Relaxed structures: amorphous Hf38Ge35Ta27 oxide

A learned potential made each cell by melting and quenching, and DFT then relaxed it at 0 K.

A cell of the glass, with its volume free (Ge11Hf12O66Ta8), relaxed in r2SCAN+rVV10:
97
Lattice="11.1513 0 0 0 11.1513 0 0 0 11.1513" pbc="T T T"
O 8.408 8.514 0.149
O 8.313 0.525 0.409
Ta 4.088 0.829 0.358
O 7.75 3.296 0.531
Hf 0.919 2.175 0.627
O 3.929 5.295 0.826
O 9.571 5.986 0.863
Ta 6.683 8.592 1.023
O 1.282 3.911 1.343
O 10.899 8.641 1.256
O 10.322 2.041 1.731
Ta 8.413 1.75 1.771
O 3.936 2.471 1.813
O 1.279 6.499 1.78
O 6.785 6.913 1.83
Hf 7.971 5.264 1.91
O 4.024 11.099 1.978
Ge 4.279 4.164 2.145
O 1.5 0.976 2.182
O 5.982 4.284 2.52
Ge 0.782 8.001 2.493
O 6.697 9.694 2.502
Ge 1.492 5.008 2.662
O 6.755 1.356 2.836
O 8.326 3.453 2.957
O 2.119 8.876 3.093
O 9.089 0.387 3.176
O 3.107 4.704 3.353
Hf 11.057 1.064 3.531
Hf 3.273 1.169 3.465
O 8.647 6.157 3.544
O 0.332 4.903 3.956
O 10.959 7.967 4.017
Hf 7.357 10.817 4.048
Hf 6.708 3.025 4.12
O 1.629 2.096 4.367
O 4.678 2.447 4.458
O 0.345 10.659 4.533
O 3.318 10.872 4.824
Hf 9.187 7.412 4.913
Hf 1.439 9.109 4.99
O 8.236 9.23 4.95
O 10.417 2.254 5.059
O 5.86 4.665 5.175
O 7.657 1.432 5.298
O 1.844 6.748 5.464
O 5.951 10.211 5.508
O 8.204 3.907 5.633
Ge 0.64 5.493 5.612
O 3.173 8.651 5.928
O 7.37 6.835 5.952
Ge 1.216 2.436 6.072
Ge 8.99 2.351 6.054
Ge 4.284 10.019 6.119
Ta 4.347 3.56 6.212
O 10.342 6.331 6.242
Ge 7.104 5.144 6.329
O 0.698 4.045 6.577
O 2.876 2.518 6.689
O 3.809 5.294 6.756
Hf 7.143 8.82 6.83
O 0.583 8.965 6.896
O 0.714 1.079 7.043
O 9.115 8.303 7.182
O 5.126 8.447 7.198
O 5.641 3.007 7.263
Hf 3.042 7.043 7.271
O 3.758 10.969 7.537
O 9.516 2.065 7.65
Ta 10.847 7.697 7.914
O 7.37 4.979 8.046
O 1.223 6.54 7.994
O 6.639 10.201 8.243
Ta 10.792 0.926 8.629
O 6.933 7.745 8.754
O 3.061 8.645 8.785
Ge 2.68 10.367 8.805
O 4.302 6.507 9.044
O 9.433 10.827 9.005
O 7.455 1.955 9.147
Ge 7.793 6.284 9.127
O 1.123 10.908 9.237
O 9.495 6.524 9.333
Hf 5.165 8.877 9.266
Hf 7.61 0.067 9.702
O 11.084 8.326 9.706
O 10.997 2.074 10.064
O 5.346 3.985 10.07
O 3.893 10.555 10.159
Ge 6.646 2.879 10.343
Ta 5.044 5.828 10.561
O 7.036 5.815 10.662
O 6.318 9.914 10.743
O 2.611 1.682 10.802
O 5.781 1.455 11.022
Ta 9.997 7.579 11.116
O 5.175 7.786 11.107

A cell of the glass, with its volume free (Ge11Hf12O66Ta8), relaxed in r2SCAN+rVV10:
97
Lattice="10.8001 0 0 0 10.8001 0 0 0 10.8001" pbc="T T T"
O 1.71 7.892 0
O 7.334 9.864 0.026
Ge 3.098 0.492 0.183
O 9.196 4.21 0.395
O 1.526 10.596 0.582
O 0.351 1.95 0.69
Hf 5.362 6.172 1.015
O 3.462 1.996 1.08
O 7.38 6.257 1.169
Ta 9.562 2.637 1.311
O 1.22 5.161 1.336
O 4.398 4.271 1.516
O 9.894 7.024 1.477
Hf 0.818 8.958 1.575
Hf 8.103 10.261 1.797
O 8.204 1.457 1.883
O 9.987 9.944 1.995
O 4.729 7.261 2.557
O 7.932 8.401 2.876
Hf 3.773 2.92 3.046
O 10.443 3.054 2.984
Ge 1.272 5.622 3.011
Hf 8.63 6.411 2.986
O 1.755 7.351 3.013
O 2.031 9.779 3.001
O 8.17 4.361 3.113
O 5.031 1.366 3.236
O 2.126 4.253 3.727
O 7.163 10.46 3.693
O 2.372 1.718 3.88
O 10.556 5.809 3.943
O 6.633 6.121 3.859
O 5.08 3.866 4.191
Ge 5.248 7.23 4.23
Ge 6.231 0.963 4.392
Ta 0.777 2.47 4.374
Ta 6.912 4.176 4.482
Ta 2.145 8.774 4.533
Ge 7.963 8.922 4.605
O 10.683 0.935 4.895
O 7.225 2.312 4.87
O 8.817 7.318 4.926
O 4.094 8.688 4.911
O 0.22 8.81 4.867
O 6.388 8.336 5.282
O 4.44 6.184 5.404
O 1.893 6.994 5.736
Hf 10.596 6.91 5.774
O 8.669 9.941 5.8
O 5.546 0.316 5.924
O 0.802 3.186 6.138
O 7.654 4.89 6.064
O 2.089 10.025 6.087
Hf 10.548 10.345 6.313
Ta 5.253 9.278 6.668
Ta 3.345 6.249 6.946
O 3.265 1.763 7.116
O 10.147 5.458 7.068
O 2.665 4.546 7.217
O 10.632 8.343 7.35
Ge 8.753 4.493 7.369
O 8.882 2.772 7.462
O 5.834 3.469 7.504
O 3.991 8.137 7.509
O 0.969 0.873 7.589
Ge 2.569 0.038 7.687
Ta 1.763 2.91 7.757
Hf 5.243 1.636 7.883
O 6.562 8.967 7.958
O 4.321 10.47 8.004
O 9.639 0.131 8.14
O 4.937 5.99 8.071
O 6.954 0.821 8.304
Ge 8.525 1.415 8.534
Ge 6.049 4.794 8.595
O 2.211 6.826 8.591
O 2.01 9.402 8.744
O 7.815 5.105 8.786
O 0.438 2.923 9.004
Ta 0.462 8.165 9.132
O 2.414 1.108 9.433
O 8.476 7.661 9.495
Ge 7.053 8.629 9.648
O 10.788 6.328 9.693
Hf 3.615 8.22 9.696
Hf 0.278 0.801 9.82
O 4.924 2.013 9.786
O 2.85 3.928 9.78
O 9.117 1.581 10.182
O 5.65 7.687 10.237
O 10.494 9.491 10.154
O 5.648 4.534 10.289
Hf 1.859 5.614 10.359
Ge 4.241 3.328 10.736
Hf 8.981 6.127 10.697
O 3.64 6.453 10.785
O 4.062 9.864 10.779

A cell of the glass, with its volume free (Ge11Hf12O71Ta10), relaxed in r2SCAN+rVV10:
104
Lattice="11.1713 0 0 0 11.1713 0 0 0 11.1713" pbc="T T T"
Ta 5.834 2.067 0.168
O 4.505 8.669 0.251
O 8.394 9.733 0.296
O 8.047 5.731 0.433
Ta 6.613 8.813 0.405
O 4.428 3.367 0.648
O 1.913 7.597 0.57
O 1.518 3.982 0.732
O 4.317 5.81 0.729
O 4.517 0.625 0.823
O 9.912 0.946 0.757
Ta 0.383 11.028 0.78
Ge 3.546 7.361 1
Hf 8.187 0.25 1.468
O 6.441 7.374 1.621
O 6.878 1.794 1.669
O 10.212 4.682 1.687
O 10.993 9.653 1.804
Ge 8.965 5.85 1.939
O 6.412 10.154 1.917
O 1.28 0.952 1.991
Ge 3.858 4.118 2.173
Ge 0.747 4.737 2.182
O 9.294 7.516 2.276
Ge 4.951 11.12 2.391
O 2.553 5.165 2.74
O 3.95 7.406 2.766
O 0.573 6.427 2.877
Ge 5.547 6.517 2.884
O 3.418 2.571 2.996
O 5.274 4.778 3.012
O 3.546 10.394 2.984
Ge 1.757 2.073 3.236
O 8.755 10.989 3.248
O 7.969 5.346 3.307
Hf 10.83 8.22 3.329
O 0.634 3.378 3.37
O 1.597 8.828 3.505
O 5.594 0.897 3.722
Hf 2.265 6.824 4.146
O 6.18 6.974 4.418
O 1.587 1.029 4.726
Hf 2.616 10.027 4.715
Ge 8.962 10.682 4.932
O 10.081 9.337 5.017
Ta 7.683 5.928 5.125
O 0.526 7.377 5.155
O 3.325 8.192 5.306
O 9.121 6.976 5.414
Ta 5.983 0.447 5.495
O 7.381 1.802 5.541
O 2.321 5.416 5.535
O 9.755 0.851 5.647
O 7.35 10.294 5.645
O 4.439 10.483 5.687
O 8.27 4.283 5.89
O 10.902 3.073 6.04
Ge 1.056 1.949 6.264
Ta 9.008 2.564 6.267
Hf 10.527 7.921 6.62
O 2.731 2.391 6.691
O 1.957 9.849 6.737
O 6.757 6.482 6.816
Ge 2.07 5.748 7.215
O 5.524 1.162 7.287
Hf 3.6 8.721 7.289
O 0.495 0.919 7.528
O 3.463 6.77 7.633
O 0.778 6.94 7.791
O 1.431 4.32 8.007
O 10.718 9.407 7.988
O 8.769 2.253 8.062
O 8.925 7.762 8.065
Ta 3.892 2.208 8.173
O 4.852 3.805 8.227
O 5.031 9.76 8.364
Ta 7.261 6.645 8.571
Hf 1.168 10.588 8.583
O 2.991 0.413 8.678
O 8.432 10.719 8.713
Hf 6.514 0.054 8.807
O 8.252 5.116 8.905
O 2.525 8.936 9.128
O 5.681 6.285 9.489
Ta 9.348 9.127 9.499
O 5.041 1.269 9.694
O 3.004 3.032 9.703
Hf 9.551 1.477 9.775
O 0.224 2.336 9.799
O 2.626 5.66 9.877
Hf 1.162 7.128 9.923
O 7.516 8.142 9.933
Ta 1.185 3.944 9.958
Hf 4.415 4.785 10.041
O 10.679 10.805 10.018
O 0.066 5.463 10.13
Hf 3.858 10.409 10.165
O 7.459 1.145 10.449
O 10.638 8.155 10.4
O 6.427 3.752 10.505
Ge 8.098 4.39 10.511
O 5.959 10.256 10.491
O 9.171 3.136 10.792
O 1.918 10.675 10.853

A cell of the glass, with its volume free (Ge11Hf12O66Ta8), relaxed in r2SCAN+rVV10:
97
Lattice="10.8649 0 0 0 10.8649 0 0 0 10.8649" pbc="T T T"
O 3.426 6.615 0.049
Ge 3.485 4.676 0.274
O 5.86 8.069 0.327
O 3.355 9.298 0.408
O 9.272 10.25 0.545
O 0.627 2.255 0.596
O 10.621 5.021 0.699
O 8.426 3.566 0.849
O 0.78 7.731 0.797
Ge 2.496 7.892 0.941
O 6.864 5.725 1.261
O 5.76 0.028 1.383
O 4.776 4.215 1.407
O 2.206 4.969 1.501
Hf 10.043 6.739 1.603
Ge 6.752 7.389 1.756
O 8.417 7.8 2.043
Ge 9.284 10.604 2.236
O 9.381 1.494 2.393
O 6.475 2.303 2.355
O 2.904 7.427 2.651
Hf 8.276 3.069 2.875
O 9.113 5.093 2.917
O 10.65 9.703 2.902
Ta 4.936 3.319 3.042
O 7.849 10.112 3.082
O 5.746 7.499 3.174
Hf 6.26 0.376 3.258
Ta 2.044 5.532 3.274
O 0.305 6.519 3.333
O 4.45 1.565 3.704
O 3.59 4.438 3.81
O 4.756 9.915 3.902
O 6.331 4.105 4.145
O 0.958 4.216 4.08
Hf 4.169 7.96 4.208
Ge 10.201 4.952 4.31
O 2.141 9.909 4.287
O 9.468 3.266 4.55
O 7.595 1.483 4.571
Ta 0.294 9.511 4.733
O 2.429 1.863 4.932
Ta 3.526 0.21 5.046
O 2.536 6.57 4.975
O 9.566 8.399 5.033
O 7.429 6.309 5.236
O 10.482 0.195 5.403
Ge 6.192 5.134 5.587
O 4.817 6.246 5.591
Hf 9.153 1.678 5.761
O 9.999 5.605 5.918
O 3.765 8.965 6.024
Ta 8.251 7.725 6.113
O 5.002 0.432 6.185
Ge 3.178 5.53 6.302
O 0.959 8.44 6.265
O 3.867 3.854 6.478
O 7.097 9.147 6.465
Ta 2.085 2.623 6.583
O 0.229 2.554 6.748
O 1.634 4.619 6.766
O 2.416 0.443 6.856
O 8.741 3.298 7.026
O 6.263 4.337 7.115
Ge 2.486 8.306 7.056
O 8.374 0.733 7.567
Hf 10.543 4.562 7.581
O 3.239 6.756 7.659
Hf 6.09 10.468 7.681
O 8.664 7.104 7.794
O 6.166 1.754 8.031
O 2.973 2.434 8.322
Hf 4.895 3.356 8.296
Ta 7.892 2.551 8.518
O 0.24 6.238 8.561
O 5.215 8.808 8.606
O 2.39 9.09 8.608
Ge 2.732 10.818 8.557
O 10.077 9.081 8.901
O 4.374 0.234 9.129
Ge 9.901 7.365 9.065
O 9.093 4.271 9.236
O 6.458 6.235 9.154
O 0.63 3.484 9.259
Hf 4.768 7.052 9.362
O 4.182 4.882 9.451
O 1.49 0.631 9.578
O 6.592 3.536 9.618
O 7.027 10.385 9.571
Hf 8.993 10.596 9.557
O 9.135 1.777 9.783
Ge 1.768 2.315 10.028
Hf 7.57 5.211 10.388
O 9.022 6.811 10.498
Hf 5.212 9.941 10.71
O 3.195 2.915 10.821
Ta 10.144 3.4 10.856

A cell of the glass, with its volume free (Ge11Hf12O66Ta8), relaxed in r2SCAN+rVV10:
97
Lattice="11.2282 0 0 0 11.2282 0 0 0 11.2282" pbc="T T T"
O 6.723 9.492 0.012
O 10.065 3.793 0.145
O 1.331 10.325 0.467
O 7.194 6.732 0.628
O 8.562 0.53 0.671
O 4.141 10.263 0.948
O 7.419 3.481 1.042
O 9.834 6.471 1.247
Hf 8.453 9.889 1.239
Hf 0.586 3.184 1.256
O 3.208 5.243 1.336
O 4.691 7.599 1.273
Ge 0.66 9.596 1.924
O 1.041 7.878 2.045
O 0.41 1.451 2.188
O 10.208 9.824 2.196
O 0.583 4.929 2.272
Hf 6.247 6.848 2.331
Ge 11.18 6.527 2.37
O 2.283 3.069 2.563
O 7.12 8.816 2.573
Ge 3.666 10.543 2.55
O 5.421 4.843 2.678
Ta 7.353 3.941 2.827
O 3.827 1.03 2.85
Ta 3.532 4.451 3.022
O 1.917 10.375 3
O 9.24 3.393 3.129
O 7.714 5.726 3.233
Hf 1.688 1.36 3.695
O 4.423 9.734 3.933
O 6.511 2.722 3.955
O 10.632 6.739 4.049
O 6.502 0.023 4.191
O 3.003 5.767 4.205
O 5.632 7.489 4.344
Ta 6.684 9.435 4.388
Hf 5.067 1.437 4.517
Ge 9.991 3.035 4.627
O 3.833 3.137 4.566
O 0.577 2.935 4.712
O 0.334 0.328 4.8
O 8.512 9.405 4.775
O 3.159 0.433 5.186
O 2.928 8.108 5.275
O 9.205 1.663 5.38
Ta 4.274 6.721 5.42
Ge 3.206 9.831 5.483
O 10.035 4.363 5.804
O 5.152 5.013 5.78
Ta 10.222 6.356 5.82
Ge 10.455 0.619 6.068
O 8.489 6.86 6.231
O 6.565 9.114 6.299
O 4.983 1.78 6.492
Hf 0.993 3.731 6.623
O 1.797 10.209 6.565
Ta 4.243 3.612 6.681
Hf 8.632 8.857 6.718
O 10.598 8.073 6.752
O 2.543 2.423 6.949
O 0.484 5.772 6.905
O 4.328 10.129 6.899
O 2.719 4.856 6.991
O 9.917 10.502 7.014
O 4.615 7.225 7.19
O 11.198 1.786 7.281
Hf 3.174 0.547 7.539
Hf 0.591 9.331 7.863
Hf 5.48 8.719 8.06
O 5.084 3.696 8.353
O 1.686 7.868 8.478
O 7.644 8.631 8.514
O 0.513 3.845 8.595
Hf 1.564 5.961 8.745
O 1.734 11.081 8.85
Ge 10.81 2.398 8.958
O 4.091 1.215 9.137
O 9.12 2.5 9.123
O 4.277 9.512 9.482
O 10.806 9.888 9.51
Ge 5.15 2.475 9.657
O 3.216 5.545 9.721
O 8.836 6.082 9.82
O 5.802 7.535 9.8
O 6.695 1.839 10.039
Ge 0.666 11.013 10.249
O 0.354 6.018 10.297
Ta 7.761 7.604 10.279
O 0.049 1.454 10.421
Hf 8.338 2.243 10.978
O 1.849 3.371 11.014
Ge 3.247 4.42 11.023
Ge 10.07 5.549 10.982
O 4.649 3.373 11.08
O 9.081 8.684 11.067
Ta 4.972 8.873 11.122

A cell of the glass, with its volume free (Ge11Hf12O66Ta8), relaxed in r2SCAN+rVV10:
97
Lattice="10.9993 0 0 0 10.9993 0 0 0 10.9993" pbc="T T T"
Ge 5.184 7.75 0.101
O 1.64 5.15 0.286
Ge 9.702 2.889 0.435
O 3.738 6.636 0.627
O 10.39 6.628 0.646
O 4.22 9.136 0.571
O 5.647 4.439 0.704
Ge 6.991 5.591 0.701
O 2.172 10.578 0.72
Hf 1.825 3.139 1.101
Ta 10.56 8.681 1.092
Hf 4.412 0.154 1.211
O 8.721 1.655 1.236
O 5.677 1.973 1.221
O 6.305 7.126 1.281
O 6.659 10.521 1.3
O 1.426 7.929 1.398
O 10.598 3.974 1.514
O 3.055 1.627 1.746
O 8.082 5.155 1.952
Ta 2.432 6.26 2.01
O 10.961 10.192 2.075
O 0.723 1.929 2.335
O 3.035 4.394 2.269
Ta 7.244 1.268 2.417
Ta 1.559 0.286 2.498
Hf 9.882 5.675 2.461
O 9.52 7.892 2.579
Hf 5.167 3.783 2.734
O 3.305 10.27 2.961
O 5.567 0.368 3.171
O 6.949 2.889 3.234
O 0.877 5.926 3.174
O 3.165 7.089 3.502
O 8.274 0.375 3.734
O 5.366 5.394 3.77
O 4.351 2.556 4.06
Ge 4.565 10.353 4.189
O 1.267 0.046 4.373
O 9.449 6.181 4.424
Ge 9.575 7.898 4.386
O 5.227 8.816 4.577
O 0.265 8.446 4.732
Hf 1.566 6.832 4.968
Hf 4.885 6.89 4.996
O 8.375 8.922 5.105
Ge 8.513 10.677 5.284
O 4.26 0.405 5.575
O 10.071 0.106 5.884
Ta 4.269 2.44 5.907
O 2.838 3.614 5.91
O 0.7 5.463 6.041
O 3.211 6.639 5.986
Ta 0.783 10.177 6.04
O 2.616 9.493 6.169
O 5.784 3.507 6.335
O 7.432 0.333 6.514
O 5.981 6.763 6.648
Ge 1.591 4.298 6.95
O 0.023 8.839 7.218
O 0.701 2.93 7.429
O 1.341 0.333 7.474
Ta 3.546 10.605 7.477
O 3.869 1.531 7.635
O 5.164 9.654 7.568
O 7.99 4.822 7.831
Ge 6.452 4.001 7.878
O 9.256 2.326 8.126
Hf 6.175 8.05 8.107
O 8.019 8.753 8.076
Ta 8.037 0.948 8.22
O 2.385 4.926 8.331
Hf 0.062 1.574 8.602
O 6.634 2.358 8.649
O 9.695 10.953 8.685
Hf 9.856 8.805 8.765
O 5.144 4.37 8.998
O 2.882 9.778 8.997
O 9.951 6.794 9.099
Ge 8.905 5.13 9.345
O 4.786 7.051 9.452
O 10.624 4.56 9.57
O 1.816 7.027 9.719
Hf 3.44 5.381 9.846
O 7.361 0.317 9.852
O 7.602 6.11 10.133
O 6.37 8.759 10.128
Ge 0.375 6.063 10.178
O 4.508 0.771 10.311
Hf 5.199 2.579 10.324
O 0.3 9.101 10.324
O 8.439 3.702 10.493
O 0.154 2.142 10.588
O 3.353 3.386 10.618
Hf 2.352 8.878 10.639
Ge 7.407 9.927 10.882
O 8.966 9.158 10.978
